Relaxed structures from a DFT study of S substituting for Ir at the metastable form of the coincidence interface of IrAl(110) with O-terminated α-quartz SiO2(0001)

They can include metastable forms and reference structures, such as a clean host or a free molecule. Learned potentials proposed many of the starting structures, and made any amorphous part.

A periodic cell (Al63Ir62O72SSi30), relaxed in r2SCAN with the first 38 atoms held:
228
Lattice="0 8.4671 0 -14.9678 0 0 -0.5957 -0.9874 24.3808" pbc="T T T"
Al -13.239 5.797 0.033
Ir -11.657 3.868 0.146
Al -4.309 5.951 0.081
Ir -5.744 3.912 0.221
Ir -14.895 3.961 0.208
Ir -8.651 4.042 0.193
Ir -2.749 4.044 0.239
Ir -8.664 8.09 0.151
Ir -14.698 8.233 0.214
Ir -11.919 8.235 0.2
Ir -2.847 8.153 0.22
Ir -5.692 8.268 0.215
Si -12.256 1.557 21.5
Si -9.775 5.786 21.554
Si -14.774 5.717 21.72
Si -7.332 1.705 21.752
Si -2.222 1.683 21.795
Si -4.748 5.97 21.777
O -13.635 0.93 21.986
O -1.036 4.882 22.315
O -11.019 5.281 22.415
O -5.954 1.797 22.627
O -8.52 5.962 22.594
O -3.39 6.124 22.657
O -8.517 1.455 22.835
O -11.308 1.643 22.833
O -3.344 1.231 22.923
O -0.981 1.627 22.895
O -5.862 5.511 22.922
O -13.757 5.891 22.994
Al -14.227 0.885 23.607
Al -2.142 5.131 23.638
Al -4.931 0.855 23.801
Al -7.631 5.021 23.814
Al -10.921 5.033 24.148
Al -10.831 0.613 24.221
Al -1.972 0.691 24.34
Al -7.91 0.736 24.374
Al -13.244 3.761 2.095
Al -10.247 3.791 2.135
Al -10.274 8.015 2.077
Ir -14.773 1.71 2.215
Ir -11.754 1.671 2.192
Ir -8.783 1.663 2.15
Ir -5.772 1.688 2.215
Ir -2.779 1.677 2.205
Al -7.263 3.802 2.172
Al -4.265 3.78 2.197
Al -1.299 3.811 2.234
Ir -14.749 5.905 2.196
Ir -11.771 5.9 2.16
Ir -8.785 5.918 2.178
Ir -5.782 5.915 2.195
Ir -2.767 5.936 2.243
Al -13.283 8.042 2.219
Al -7.26 8.011 2.168
Al -4.274 8.043 2.227
Al -1.27 8.021 2.153
Al -10.296 1.68 4.235
Al -7.27 1.683 4.235
Al -13.274 5.914 4.244
Al -10.269 5.92 4.226
Al -7.289 5.922 4.241
Al -13.269 1.688 4.272
Al -4.262 1.684 4.289
Al -1.285 1.687 4.287
Ir -14.75 3.79 4.326
Ir -11.776 3.803 4.284
Ir -8.78 3.784 4.266
Ir -5.773 3.801 4.299
Ir -2.782 3.8 4.329
Al -4.277 5.925 4.26
Al -1.274 5.925 4.286
Ir -14.768 8.042 4.326
Ir -11.773 8.015 4.288
Ir -8.786 8.039 4.271
Ir -5.777 8.028 4.304
Ir -2.766 8.034 4.335
Ir -8.78 1.685 6.33
Ir -8.784 5.906 6.331
Ir -14.762 1.676 6.446
Ir -11.782 1.675 6.372
Ir -5.774 1.677 6.363
Ir -2.769 1.681 6.425
Al -13.266 3.79 6.444
Al -10.284 3.796 6.395
Al -7.272 3.8 6.376
Al -4.29 3.793 6.429
Al -1.27 3.787 6.447
Ir -14.76 5.923 6.394
Ir -11.783 5.919 6.369
Ir -5.771 5.913 6.364
Ir -2.78 5.912 6.391
Al -10.295 8.036 6.387
Al -7.28 8.033 6.395
Al -4.252 8.04 6.434
Al -13.281 8.043 6.457
Al -1.292 8.051 6.498
Al -10.254 1.694 8.442
Al -7.282 1.673 8.432
Al -10.267 5.928 8.442
Ir -8.801 8.038 8.406
Ir -5.771 8.041 8.448
Al -4.285 1.683 8.534
Ir -14.765 3.797 8.539
Ir -11.731 3.793 8.464
Ir -8.73 3.814 8.457
Ir -5.826 3.81 8.492
Ir -2.803 3.797 8.469
Al -13.285 5.896 8.519
Al -7.286 5.946 8.452
Al -4.271 5.936 8.512
Al -1.306 5.929 8.52
Ir -11.78 8.074 8.503
Ir -2.795 8.051 8.545
Al -13.287 1.709 8.643
Ir -14.756 8.061 8.591
Al -1.247 1.689 8.786
Ir -8.802 1.59 10.461
Ir -5.827 1.642 10.499
Ir -11.761 5.832 10.465
Ir -8.772 6.033 10.468
Ir -5.842 5.968 10.471
Al -7.298 -0.391 10.64
Ir -11.614 1.807 10.607
Ir -14.83 5.937 10.576
Ir -2.759 5.927 10.566
Ir -2.97 1.608 10.696
Al -10.11 3.888 10.675
Al -4.363 3.882 10.662
Ir -1.254 3.609 10.841
Ir -7.333 3.751 10.874
Ir -13.296 7.989 10.864
Al -13.615 3.705 11.141
Al -10.386 7.878 11.146
Al -1.364 -0.379 11.2
Al -4.378 7.82 11.301
S -13.279 1.328 12.058
Al -7.262 5.752 12.514
Al -9.91 1.581 12.612
Al -4.633 1.599 12.631
Al -12.877 5.952 12.598
Al -1.912 5.242 12.755
Al -1.216 2.25 12.88
O -10.392 -0.11 13.012
O -1.065 0.307 12.984
O -13.261 4.202 12.988
O -4.851 -0.132 13.13
O -7.558 4.11 13.112
O -2.344 3.759 13.693
O -6.917 6.793 13.828
O -1.945 6.511 13.942
O -9.501 2.491 13.982
O -12.168 6.633 14.004
O -14.979 2.514 14.131
O -4.585 2.514 14.065
Si -5.895 -0.576 14.354
Si -1.293 -0.569 14.398
Si -13.867 3.609 14.438
Si -8.461 3.64 14.389
Si -11.165 7.813 14.388
Si -3.569 3.522 14.764
O -6.714 0.725 14.861
O -9.274 4.924 14.938
O -11.959 0.599 15.012
O -14.525 4.935 15.087
O -4.332 4.887 15.137
O -2.207 0.471 15.255
O -12.681 3.061 15.403
O -10.013 7.37 15.429
O -15.003 7.494 15.375
O -7.441 3.159 15.546
O -5.006 7.376 15.598
Si -6.965 1.728 16.111
O -2.852 2.915 16.075
Si -9.507 5.999 16.118
Si -12.118 1.732 16.153
Si -14.575 6.128 16.17
Si -4.541 6.001 16.288
Si -2.232 1.49 16.518
O -10.681 1.983 16.853
O -13.133 6.325 16.858
O -8.13 6.264 16.918
O -5.603 1.938 16.953
O -3.156 6.267 17.047
O -8.135 1.157 17.07
O -0.764 1.729 17.107
O -10.637 5.466 17.141
O -13.16 1.239 17.295
O -0.653 5.681 17.332
O -5.634 5.523 17.371
O -3.225 0.928 17.659
Si -9.534 1.4 17.84
Si -12.039 5.729 17.894
Si -7.096 5.703 18.021
Si -14.525 1.432 18.131
Si -2.056 5.8 18.118
Si -4.666 1.454 18.17
O -9.953 -0.032 18.459
O -12.509 4.317 18.516
O -7.557 4.263 18.573
O -5.362 0.208 18.893
O -2.52 4.431 18.857
O -14.875 0.095 18.973
O -9.343 2.441 19.064
O -11.874 6.793 19.093
O -14.407 2.662 19.168
O -4.469 2.675 19.212
O -7.041 6.717 19.288
O -1.949 6.918 19.268
Si -10.855 -0.575 19.688
Si -8.491 3.63 19.726
Si -13.355 3.739 19.766
Si -3.531 3.768 19.93
Si -6.243 -0.547 19.992
Si -0.968 -0.523 20.02
O -11.64 0.669 20.311
O -9.453 4.746 20.352
O -14.151 4.955 20.451
O -4.505 4.862 20.631
O -7.261 0.467 20.712
O -1.94 0.609 20.653
O -12.418 3.042 20.872
O -7.547 3.068 20.922
O -9.972 7.231 20.856
O -2.663 3.049 21.101
O -5.219 7.353 21.121
O -15.192 7.192 21.224

A periodic cell (Al63Ir62O72SSi30), relaxed in r2SCAN with the first 38 atoms held:
228
Lattice="0 8.4671 0 -14.9678 0 0 -0.5957 -0.9874 24.3808" pbc="T T T"
Al -13.239 5.797 0.033
Ir -11.657 3.868 0.146
Al -4.309 5.951 0.081
Ir -5.744 3.912 0.221
Ir -14.895 3.961 0.208
Ir -8.651 4.042 0.193
Ir -2.749 4.044 0.239
Ir -8.664 8.09 0.151
Ir -14.698 8.233 0.214
Ir -11.919 8.235 0.2
Ir -2.847 8.153 0.22
Ir -5.692 8.268 0.215
Si -12.256 1.557 21.5
Si -9.775 5.786 21.554
Si -14.774 5.717 21.72
Si -7.332 1.705 21.752
Si -2.222 1.683 21.795
Si -4.748 5.97 21.777
O -13.635 0.93 21.986
O -1.036 4.882 22.315
O -11.019 5.281 22.415
O -5.954 1.797 22.627
O -8.52 5.962 22.594
O -3.39 6.124 22.657
O -8.517 1.455 22.835
O -11.308 1.643 22.833
O -3.344 1.231 22.923
O -0.981 1.627 22.895
O -5.862 5.511 22.922
O -13.757 5.891 22.994
Al -14.227 0.885 23.607
Al -2.142 5.131 23.638
Al -4.931 0.855 23.801
Al -7.631 5.021 23.814
Al -10.921 5.033 24.148
Al -10.831 0.613 24.221
Al -1.972 0.691 24.34
Al -7.91 0.736 24.374
Al -13.243 3.761 2.095
Al -10.246 3.79 2.137
Al -10.273 8.011 2.076
Al -1.273 8.016 2.148
Ir -14.773 1.709 2.202
Ir -11.749 1.668 2.188
Ir -8.783 1.66 2.155
Ir -5.784 1.687 2.216
Ir -2.789 1.677 2.193
Al -7.269 3.801 2.177
Al -4.272 3.781 2.197
Al -1.302 3.812 2.231
Ir -14.747 5.903 2.194
Ir -11.77 5.896 2.163
Ir -8.789 5.916 2.187
Ir -5.79 5.913 2.199
Ir -2.77 5.935 2.244
Al -13.281 8.037 2.216
Al -7.265 8.007 2.169
Al -4.282 8.039 2.224
Al -10.29 1.678 4.234
Al -7.282 1.683 4.25
Al -10.276 5.913 4.248
Al -13.263 1.687 4.252
Al -4.28 1.685 4.274
Al -1.295 1.687 4.256
Ir -14.748 3.789 4.31
Ir -11.773 3.799 4.287
Ir -8.787 3.78 4.279
Ir -5.786 3.8 4.304
Ir -2.791 3.8 4.317
Al -13.273 5.909 4.258
Al -7.302 5.917 4.258
Al -4.285 5.922 4.26
Al -1.264 5.92 4.292
Ir -14.767 8.038 4.309
Ir -11.771 8.005 4.282
Ir -8.789 8.034 4.28
Ir -5.789 8.026 4.307
Ir -2.775 8.032 4.322
Ir -14.768 1.672 6.39
Ir -11.775 1.658 6.357
Ir -8.797 1.69 6.356
Ir -5.783 1.679 6.369
Ir -2.785 1.685 6.386
Al -13.264 3.803 6.435
Al -10.304 3.798 6.424
Al -7.288 3.798 6.396
Al -4.296 3.794 6.429
Al -1.271 3.796 6.423
Ir -14.75 5.908 6.405
Ir -11.779 5.913 6.394
Ir -8.797 5.894 6.361
Ir -5.782 5.912 6.37
Ir -2.786 5.902 6.382
Al -13.279 8.016 6.437
Al -10.279 8.023 6.388
Al -7.292 8.032 6.408
Al -4.264 8.035 6.42
Al -1.303 8.029 6.455
Ir -8.8 8.043 8.417
Ir -5.77 8.047 8.447
Al -13.273 1.716 8.487
Al -10.311 1.692 8.503
Al -7.296 1.68 8.456
Al -4.276 1.68 8.531
Ir -14.768 3.823 8.499
Ir -8.778 3.83 8.503
Ir -5.841 3.809 8.498
Ir -2.788 3.795 8.474
Ir -11.768 3.856 8.515
Al -7.299 5.944 8.465
Al -4.269 5.93 8.495
Al -1.299 5.938 8.533
Ir -14.774 8.018 8.489
Ir -11.774 8.045 8.488
Ir -2.812 8.037 8.496
Al -1.318 1.674 8.56
Al -10.322 5.948 8.582
Al -13.231 5.916 8.738
Ir -14.745 1.522 10.494
Ir -8.829 1.574 10.483
Ir -5.791 1.673 10.505
Ir -5.808 5.96 10.461
Ir -8.712 6.153 10.54
Ir -11.809 1.739 10.557
Al -10.216 3.734 10.618
Ir -14.908 5.952 10.641
Ir -2.795 5.971 10.568
Al -7.225 -0.354 10.658
Ir -2.901 1.56 10.668
Al -4.274 3.871 10.656
Ir -13.14 7.848 10.717
Ir -1.264 3.693 10.876
Ir -7.314 3.773 10.871
Al -13.556 3.65 11.116
Al -10.583 7.897 11.11
Al -4.376 7.834 11.302
Al -1.31 -0.392 11.356
S -10.372 5.416 12.103
Al -12.687 6.073 12.433
Al -7.156 5.738 12.534
Al -9.989 1.608 12.599
Al -4.585 1.601 12.619
O -13.117 4.305 12.847
Al -1.907 5.213 12.787
Al -1.102 2.214 12.876
O -10.451 -0.074 12.997
O -4.805 -0.129 13.129
O -1.11 0.304 13.127
O -7.587 4.114 13.081
O -2.232 3.699 13.76
O -14.709 2.504 13.929
O -6.825 6.749 13.864
O -9.509 2.479 13.975
O -1.982 6.479 13.979
O -12.322 6.768 13.975
O -4.526 2.513 14.05
Si -13.705 3.677 14.307
Si -8.463 3.624 14.376
Si -11.225 7.855 14.377
Si -5.826 7.878 14.368
Si -1.343 7.851 14.498
Si -3.508 3.491 14.785
O -6.67 0.691 14.873
O -11.944 0.674 15.017
O -14.481 4.922 14.989
O -9.24 4.884 15.008
O -4.272 4.865 15.137
O -12.546 3.169 15.331
O -2.265 0.393 15.375
O -10.073 7.332 15.388
O -15.042 7.45 15.444
O -7.4 3.128 15.491
O -4.92 7.371 15.598
Si -6.941 1.715 16.101
Si -12.074 1.827 16.13
O -2.861 2.875 16.124
Si -9.508 6.007 16.123
Si -14.557 6.057 16.14
Si -4.502 5.98 16.287
Si -2.249 1.456 16.591
O -13.122 6.269 16.838
O -10.644 2.034 16.856
O -8.131 6.32 16.918
O -5.585 1.934 16.952
O -8.119 1.162 17.061
O -0.763 1.71 17.12
O -3.13 6.23 17.072
O -10.611 5.479 17.177
O -13.146 1.367 17.261
O -5.639 5.526 17.338
O -0.63 5.548 17.289
O -3.222 0.934 17.762
Si -9.515 1.412 17.837
Si -12.028 5.727 17.899
Si -7.096 5.719 18.001
Si -14.5 1.469 18.128
Si -2.003 5.762 18.112
Si -4.681 1.471 18.201
O -9.958 -0.02 18.444
O -12.478 4.316 18.538
O -7.568 4.278 18.55
O -5.396 0.236 18.917
O -2.49 4.424 18.89
O -14.802 0.13 18.993
O -9.316 2.431 19.076
O -11.895 6.82 19.078
O -14.417 2.697 19.171
O -4.499 2.71 19.223
O -1.845 6.922 19.213
O -7.027 6.708 19.288
Si -10.857 -0.567 19.675
Si -8.475 3.636 19.721
Si -13.348 3.75 19.775
Si -3.531 3.775 19.939
Si -6.256 -0.55 20.007
Si -0.917 -0.504 20.012
O -11.631 0.679 20.31
O -9.442 4.738 20.362
O -14.141 4.973 20.448
O -1.915 0.614 20.646
O -4.502 4.876 20.626
O -7.283 0.448 20.734
O -9.978 7.222 20.838
O -12.426 3.046 20.886
O -7.522 3.066 20.911
O -2.68 3.047 21.113
O -5.219 7.357 21.129
O -15.183 7.199 21.235

A periodic cell (Al63Ir62O72SSi30), relaxed in r2SCAN with the first 38 atoms held:
228
Lattice="0 8.4671 0 -14.9678 0 0 -0.5957 -0.9874 24.3808" pbc="T T T"
Al -13.239 5.797 0.033
Ir -11.657 3.868 0.146
Al -4.309 5.951 0.081
Ir -5.744 3.912 0.221
Ir -14.895 3.961 0.208
Ir -8.651 4.042 0.193
Ir -2.749 4.044 0.239
Ir -8.664 8.09 0.151
Ir -14.698 8.233 0.214
Ir -11.919 8.235 0.2
Ir -2.847 8.153 0.22
Ir -5.692 8.268 0.215
Si -12.256 1.557 21.5
Si -9.775 5.786 21.554
Si -14.774 5.717 21.72
Si -7.332 1.705 21.752
Si -2.222 1.683 21.795
Si -4.748 5.97 21.777
O -13.635 0.93 21.986
O -1.036 4.882 22.315
O -11.019 5.281 22.415
O -5.954 1.797 22.627
O -8.52 5.962 22.594
O -3.39 6.124 22.657
O -8.517 1.455 22.835
O -11.308 1.643 22.833
O -3.344 1.231 22.923
O -0.981 1.627 22.895
O -5.862 5.511 22.922
O -13.757 5.891 22.994
Al -14.227 0.885 23.607
Al -2.142 5.131 23.638
Al -4.931 0.855 23.801
Al -7.631 5.021 23.814
Al -10.921 5.033 24.148
Al -10.831 0.613 24.221
Al -1.972 0.691 24.34
Al -7.91 0.736 24.374
Al -13.24 3.757 2.093
Al -10.244 3.783 2.136
Al -10.272 8.009 2.075
Al -1.27 8.014 2.149
Ir -14.769 1.705 2.209
Ir -11.747 1.668 2.185
Ir -8.781 1.656 2.154
Ir -5.782 1.683 2.215
Ir -2.783 1.674 2.195
Al -7.267 3.795 2.175
Al -4.27 3.775 2.194
Al -1.298 3.807 2.231
Ir -14.747 5.901 2.192
Ir -11.768 5.894 2.159
Ir -8.785 5.911 2.18
Ir -5.784 5.909 2.197
Ir -2.768 5.932 2.242
Al -13.279 8.034 2.215
Al -7.263 8.003 2.167
Al -4.278 8.036 2.225
Al -10.291 1.667 4.239
Al -13.271 5.902 4.244
Al -10.268 5.904 4.231
Al -7.291 5.908 4.242
Al -13.252 1.677 4.261
Al -7.284 1.672 4.252
Al -4.279 1.678 4.266
Al -1.283 1.681 4.263
Ir -14.745 3.785 4.316
Ir -11.771 3.786 4.281
Ir -8.782 3.77 4.276
Ir -5.779 3.792 4.301
Ir -2.788 3.796 4.316
Al -4.279 5.917 4.261
Al -1.268 5.916 4.285
Ir -14.764 8.029 4.316
Ir -11.767 8.006 4.275
Ir -8.784 8.025 4.273
Ir -5.784 8.018 4.304
Ir -2.768 8.027 4.324
Ir -8.776 5.883 6.341
Ir -11.767 1.643 6.373
Ir -14.751 1.661 6.404
Ir -8.795 1.662 6.358
Ir -5.774 1.667 6.364
Ir -2.785 1.681 6.375
Al -13.253 3.776 6.435
Al -10.293 3.765 6.412
Al -7.274 3.776 6.387
Al -4.29 3.791 6.429
Al -1.273 3.787 6.417
Ir -14.754 5.903 6.407
Ir -11.776 5.901 6.352
Ir -5.777 5.9 6.366
Ir -2.776 5.903 6.388
Al -13.275 8.016 6.438
Al -10.28 8.014 6.378
Al -7.291 8.02 6.404
Al -4.262 8.026 6.414
Al -1.286 8.027 6.471
Al -7.271 1.647 8.439
Al -10.252 5.869 8.418
Ir -8.812 8.022 8.429
Ir -5.771 8.028 8.441
Al -4.27 1.676 8.521
Al -1.355 1.662 8.515
Ir -11.759 3.714 8.481
Ir -14.784 3.769 8.491
Ir -8.738 3.75 8.471
Ir -5.821 3.798 8.505
Ir -2.783 3.801 8.479
Al -7.295 5.919 8.467
Al -4.268 5.922 8.491
Ir -14.756 8.047 8.545
Ir -11.775 7.977 8.474
Ir -2.812 8.048 8.494
Al -10.364 1.627 8.637
Al -13.205 1.66 8.596
Al -13.318 5.859 8.571
Al -1.286 5.929 8.559
Ir -8.761 1.571 10.498
Ir -5.757 1.643 10.489
Ir -14.795 1.652 10.533
Ir -11.692 5.696 10.466
Ir -8.779 5.984 10.479
Ir -5.801 5.965 10.472
Al -7.276 -0.421 10.616
Ir -2.81 6.067 10.576
Ir -2.863 1.67 10.669
Al -10.073 3.739 10.668
Al -4.272 3.894 10.659
Ir -14.854 6.134 10.701
Ir -13.008 8.021 10.789
Ir -7.283 3.777 10.87
Ir -1.265 3.887 10.894
Al -13.601 3.903 11.104
Al -10.351 7.899 11.108
Al -4.435 7.89 11.309
Al -1.404 -0.317 11.373
S -13.12 1.289 12.044
Al -7.232 5.784 12.509
Al -4.555 1.659 12.615
Al -12.84 6.019 12.577
Al -9.424 1.445 12.727
Al -1.954 5.299 12.816
Al -1.216 2.308 12.861
O -10.35 -0.055 13.008
O -13.203 4.243 12.961
O -4.822 -0.068 13.14
O -1.169 0.347 13.127
O -7.498 4.166 13.16
O -2.329 3.779 13.743
O -6.926 6.891 13.782
O -2.043 6.537 14.026
O -12.139 6.684 13.989
O -9.325 2.448 14.082
O -14.92 2.549 14.055
O -4.569 2.539 14.072
Si -5.885 -0.512 14.347
Si -13.828 3.648 14.401
Si -8.368 3.687 14.449
Si -11.141 7.862 14.38
Si -1.379 -0.557 14.508
Si -3.567 3.539 14.798
O -6.711 0.785 14.864
O -11.942 0.631 15.02
O -9.256 4.93 14.966
O -14.511 4.965 15.049
O -4.339 4.905 15.154
O -2.289 0.445 15.399
O -12.666 3.097 15.396
O -9.985 7.398 15.412
O -15.059 7.496 15.434
O -7.338 3.244 15.615
O -5.029 7.396 15.594
Si -6.935 1.772 16.138
O -2.879 2.932 16.124
Si -9.511 6.025 16.124
Si -12.114 1.766 16.154
Si -14.605 6.114 16.179
Si -4.556 6.028 16.294
Si -2.248 1.524 16.599
O -10.681 2.012 16.865
O -13.173 6.321 16.883
O -8.148 6.288 16.947
O -5.566 1.917 16.977
O -8.13 1.206 17.068
O -0.754 1.779 17.112
O -10.664 5.497 17.119
O -3.18 6.298 17.07
O -13.16 1.265 17.288
O -0.69 5.614 17.314
O -5.652 5.546 17.374
O -3.19 0.991 17.794
Si -9.533 1.418 17.844
Si -12.055 5.74 17.897
Si -7.109 5.708 18.034
Si -14.521 1.447 18.133
Si -2.079 5.783 18.118
Si -4.672 1.454 18.231
O -9.948 -0.022 18.452
O -12.498 4.321 18.526
O -7.563 4.259 18.571
O -2.568 4.412 18.842
O -5.373 0.181 18.898
O -14.89 0.101 18.956
O -9.347 2.44 19.082
O -11.877 6.808 19.09
O -14.395 2.66 19.188
O -4.541 2.672 19.284
O -7.053 6.701 19.317
O -1.93 6.89 19.274
Si -10.85 -0.567 19.683
Si -8.491 3.632 19.733
Si -13.344 3.742 19.776
Si -3.555 3.761 19.943
Si -6.254 -0.558 20.008
Si -0.966 -0.527 20.017
O -11.637 0.675 20.309
O -9.453 4.749 20.351
O -14.147 4.958 20.452
O -4.513 4.87 20.632
O -7.268 0.468 20.712
O -1.941 0.601 20.658
O -12.409 3.047 20.882
O -7.544 3.072 20.927
O -9.971 7.23 20.85
O -2.663 3.049 21.098
O -5.222 7.358 21.136
O -15.182 7.195 21.221

A periodic cell (Al63Ir62O72SSi30), relaxed in r2SCAN with the first 38 atoms held:
228
Lattice="0 8.4671 0 -14.9678 0 0 -0.5957 -0.9874 24.3808" pbc="T T T"
Al -13.239 5.797 0.033
Ir -11.657 3.868 0.146
Al -4.309 5.951 0.081
Ir -5.744 3.912 0.221
Ir -14.895 3.961 0.208
Ir -8.651 4.042 0.193
Ir -2.749 4.044 0.239
Ir -8.664 8.09 0.151
Ir -14.698 8.233 0.214
Ir -11.919 8.235 0.2
Ir -2.847 8.153 0.22
Ir -5.692 8.268 0.215
Si -12.256 1.557 21.5
Si -9.775 5.786 21.554
Si -14.774 5.717 21.72
Si -7.332 1.705 21.752
Si -2.222 1.683 21.795
Si -4.748 5.97 21.777
O -13.635 0.93 21.986
O -1.036 4.882 22.315
O -11.019 5.281 22.415
O -5.954 1.797 22.627
O -8.52 5.962 22.594
O -3.39 6.124 22.657
O -8.517 1.455 22.835
O -11.308 1.643 22.833
O -3.344 1.231 22.923
O -0.981 1.627 22.895
O -5.862 5.511 22.922
O -13.757 5.891 22.994
Al -14.227 0.885 23.607
Al -2.142 5.131 23.638
Al -4.931 0.855 23.801
Al -7.631 5.021 23.814
Al -10.921 5.033 24.148
Al -10.831 0.613 24.221
Al -1.972 0.691 24.34
Al -7.91 0.736 24.374
Al -13.241 3.762 2.089
Al -10.242 3.787 2.133
Al -10.269 8.01 2.074
Al -1.273 8.018 2.148
Ir -14.775 1.71 2.197
Ir -11.746 1.667 2.179
Ir -8.777 1.659 2.151
Ir -5.779 1.686 2.217
Ir -2.79 1.678 2.194
Al -7.263 3.798 2.176
Al -4.272 3.781 2.198
Al -1.303 3.814 2.229
Ir -14.75 5.906 2.188
Ir -11.767 5.9 2.154
Ir -8.78 5.914 2.181
Ir -5.781 5.913 2.201
Ir -2.771 5.936 2.246
Al -13.281 8.038 2.213
Al -7.26 8.006 2.168
Al -4.28 8.04 2.227
Al -13.26 1.686 4.237
Al -10.284 1.672 4.224
Al -13.277 5.908 4.24
Al -10.266 5.907 4.229
Al -7.286 5.913 4.247
Al -7.276 1.678 4.251
Al -4.279 1.685 4.279
Al -1.297 1.69 4.251
Ir -14.754 3.793 4.302
Ir -11.769 3.796 4.265
Ir -8.776 3.774 4.274
Ir -5.776 3.797 4.31
Ir -2.791 3.804 4.322
Al -4.276 5.923 4.274
Al -1.269 5.925 4.29
Ir -14.769 8.04 4.307
Ir -11.767 8.004 4.274
Ir -8.781 8.03 4.275
Ir -5.782 8.023 4.311
Ir -2.772 8.035 4.33
Ir -11.774 1.66 6.334
Ir -8.775 5.889 6.34
Ir -14.769 1.681 6.368
Ir -8.792 1.669 6.351
Ir -5.777 1.675 6.378
Ir -2.783 1.694 6.39
Al -13.265 3.793 6.403
Al -10.286 3.775 6.399
Al -7.278 3.785 6.398
Al -4.284 3.801 6.449
Al -1.278 3.807 6.424
Ir -14.753 5.909 6.403
Ir -11.779 5.883 6.354
Ir -5.773 5.907 6.378
Ir -2.77 5.917 6.405
Al -13.27 8.017 6.417
Al -10.287 8.013 6.377
Al -7.282 8.025 6.409
Al -4.261 8.037 6.431
Al -1.291 8.036 6.471
Al -13.269 1.669 8.443
Al -10.254 5.885 8.414
Ir -11.748 7.973 8.419
Ir -8.802 8.026 8.419
Al -10.344 1.64 8.498
Al -7.295 1.66 8.467
Al -4.275 1.694 8.542
Ir -11.78 3.749 8.46
Ir -14.762 3.792 8.477
Ir -8.76 3.769 8.49
Ir -5.829 3.809 8.511
Ir -2.767 3.825 8.503
Al -7.299 5.929 8.477
Al -4.251 5.94 8.511
Ir -5.771 8.039 8.457
Ir -14.744 8.052 8.467
Ir -2.801 8.067 8.509
Al -1.331 1.678 8.554
Al -13.282 5.914 8.59
Al -1.235 5.947 8.631
Ir -11.942 1.507 10.507
Ir -8.881 1.582 10.491
Ir -14.765 1.673 10.495
Ir -5.799 1.655 10.51
Ir -11.651 5.801 10.486
Ir -8.789 5.984 10.488
Ir -5.808 5.969 10.475
Al -7.324 -0.397 10.615
Al -10.236 3.742 10.639
Ir -2.767 6.085 10.602
Ir -2.88 1.735 10.688
Al -4.286 3.92 10.669
Ir -14.632 6.312 10.732
Ir -7.325 3.775 10.874
Ir -1.133 3.944 10.882
Al -13.468 3.848 11.062
Al -10.383 7.89 11.16
Al -4.457 7.905 11.294
Al -1.515 -0.269 11.388
S -13.638 -0.054 11.45
Al -7.219 5.783 12.508
Al -4.563 1.664 12.626
Al -12.603 5.82 12.647
Al -9.649 1.524 12.702
Al -1.189 2.295 12.836
Al -1.931 5.263 12.829
O -10.399 -0.056 13.045
O -13.086 4.115 12.984
O -4.829 -0.07 13.133
O -1.232 0.337 13.141
O -7.538 4.16 13.135
O -2.309 3.733 13.732
O -6.915 6.866 13.798
O -14.87 2.469 14.015
O -2.029 6.499 14.036
O -12.118 6.65 14.048
O -9.417 2.497 14.062
O -4.569 2.525 14.093
Si -5.879 -0.525 14.349
Si -13.805 3.578 14.396
Si -8.407 3.691 14.431
Si -11.151 7.858 14.427
Si -1.38 -0.586 14.516
Si -3.543 3.513 14.802
O -6.704 0.766 14.874
O -11.978 0.619 15.041
O -14.504 4.917 15
O -9.253 4.961 14.96
O -4.3 4.887 15.159
O -2.279 0.389 15.444
O -15.036 7.46 15.407
O -12.679 3.077 15.454
O -9.985 7.421 15.457
O -7.375 3.219 15.584
O -5.008 7.38 15.584
Si -6.935 1.767 16.132
O -2.846 2.905 16.12
Si -9.5 6.035 16.138
Si -14.595 6.067 16.138
Si -12.113 1.746 16.19
Si -4.538 6.015 16.291
Si -2.234 1.496 16.615
O -10.666 1.991 16.867
O -13.168 6.269 16.856
O -5.565 1.937 16.969
O -8.131 6.29 16.951
O -8.114 1.199 17.082
O -0.737 1.749 17.122
O -10.647 5.489 17.131
O -3.172 6.297 17.078
O -13.137 1.243 17.34
O -0.687 5.578 17.276
O -5.641 5.532 17.364
O -3.191 0.996 17.811
Si -9.518 1.408 17.853
Si -12.049 5.727 17.891
Si -7.093 5.702 18.035
Si -2.059 5.768 18.107
Si -14.512 1.44 18.158
Si -4.678 1.466 18.227
O -9.935 -0.029 18.462
O -12.481 4.314 18.538
O -7.556 4.256 18.57
O -2.557 4.404 18.839
O -5.384 0.195 18.894
O -14.874 0.103 18.991
O -9.342 2.439 19.086
O -11.888 6.818 19.068
O -14.4 2.671 19.194
O -4.547 2.683 19.282
O -7.035 6.693 19.318
O -1.896 6.874 19.262
Si -10.858 -0.569 19.68
Si -8.486 3.632 19.733
Si -13.342 3.746 19.781
Si -3.551 3.763 19.939
Si -6.25 -0.555 20.008
Si -0.965 -0.531 20.029
O -11.639 0.678 20.305
O -9.448 4.75 20.351
O -14.143 4.969 20.448
O -4.505 4.874 20.629
O -7.269 0.464 20.716
O -1.951 0.591 20.662
O -12.413 3.05 20.892
O -7.54 3.072 20.927
O -9.986 7.227 20.85
O -2.661 3.046 21.095
O -5.216 7.361 21.135
O -15.19 7.198 21.242
